Relaxed surfaces of HfCu2P2 (P-3m1)

Miller indices refer to the conventional cell with roughly a = 3.8 Å, c = 6.1 Å. A slab's termination, or an adsorbate's site, needn't be the most stable one. Unless it was free, the lattice is the bulk crystal's, which may come from another functional.

A (10-11) slab (6 Cu, 3 Hf and 6 P atoms), relaxed in r2SCAN:
15
Lattice="3.7817 0 0 1.8908 6.9537 0 0 0 22.5234" pbc="T T F"
P 3.782 0.196 8.018
Cu 1.891 1.357 8.049
P 1.89 3.62 8.513
Hf 3.782 5.455 8.59
Cu 3.781 2.507 9.198
Cu 1.891 6.889 10.361
P 3.782 5.728 11.083
Hf 1.891 3.869 11.262
P 3.781 2.009 11.44
Cu 1.89 0.848 12.163
Cu 3.782 5.23 13.326
Hf 3.782 2.283 13.933
P 1.891 4.118 14.01
P 1.891 0.588 14.505
Cu 1.891 6.381 14.474

A (10-11) slab with Cl added as an adsorbate (1 Cl, 12 Cu, 6 Hf and 12 P atoms), relaxed in r2SCAN with the first 16 atoms held:
31
Lattice="1.8908 6.9537 0 -7.5634 0 0 0 0 22.5234" pbc="T T F"
P -3.782 0.196 6.768
P 0 0.196 6.768
Cu -5.673 1.357 6.799
Cu -1.891 1.357 6.799
P -5.673 3.62 7.263
P -1.891 3.62 7.263
Hf -3.782 5.455 7.34
Hf 0 5.455 7.34
Cu -3.782 2.507 7.948
Cu -0.001 2.507 7.948
Cu -5.672 6.889 9.111
Cu -1.89 6.889 9.111
P -3.781 5.728 9.833
P 0 5.728 9.833
Hf -5.673 3.869 10.012
Hf -1.891 3.869 10.012
P -3.783 2.005 10.201
P -0.002 2.048 10.222
Cu -5.706 0.884 10.936
Cu -1.862 0.878 10.932
Cu 0 5.243 12.094
Cu -3.78 5.307 12.069
Hf -3.782 2.289 12.703
P -1.925 4.145 12.702
P -5.637 4.152 12.701
Hf -0.002 2.352 13.054
P -5.654 0.566 13.248
P -1.908 0.559 13.239
Cu -5.674 6.391 13.271
Cu -1.889 6.36 13.305
Cl -0.001 2.818 15.369

A (10-11) slab (12 Cu, 6 Hf and 12 P atoms), relaxed in r2SCAN with the first 16 atoms held:
30
Lattice="1.8908 6.9537 0 -7.5634 0 0 0 0 22.5234" pbc="T T F"
P -3.782 0.196 6.768
P 0 0.196 6.768
Cu -5.673 1.357 6.799
Cu -1.891 1.357 6.799
P -5.673 3.62 7.263
P -1.891 3.62 7.263
Hf -3.782 5.455 7.34
Hf 0 5.455 7.34
Cu -3.782 2.507 7.948
Cu -0.001 2.507 7.948
Cu -5.672 6.889 9.111
Cu -1.89 6.889 9.111
P -3.781 5.728 9.833
P 0 5.728 9.833
Hf -5.673 3.869 10.012
Hf -1.891 3.869 10.012
P -3.782 2.01 10.192
P 0 2.009 10.192
Cu -5.671 0.846 10.913
Cu -1.893 0.847 10.913
Cu -3.782 5.236 12.077
Cu 0.002 5.234 12.076
Hf -3.781 2.284 12.683
Hf 0.001 2.284 12.682
P -5.672 4.12 12.76
P -1.891 4.121 12.759
Cu -5.673 6.381 13.229
Cu -1.891 6.385 13.216
P -5.674 0.59 13.256
P -1.891 0.59 13.254
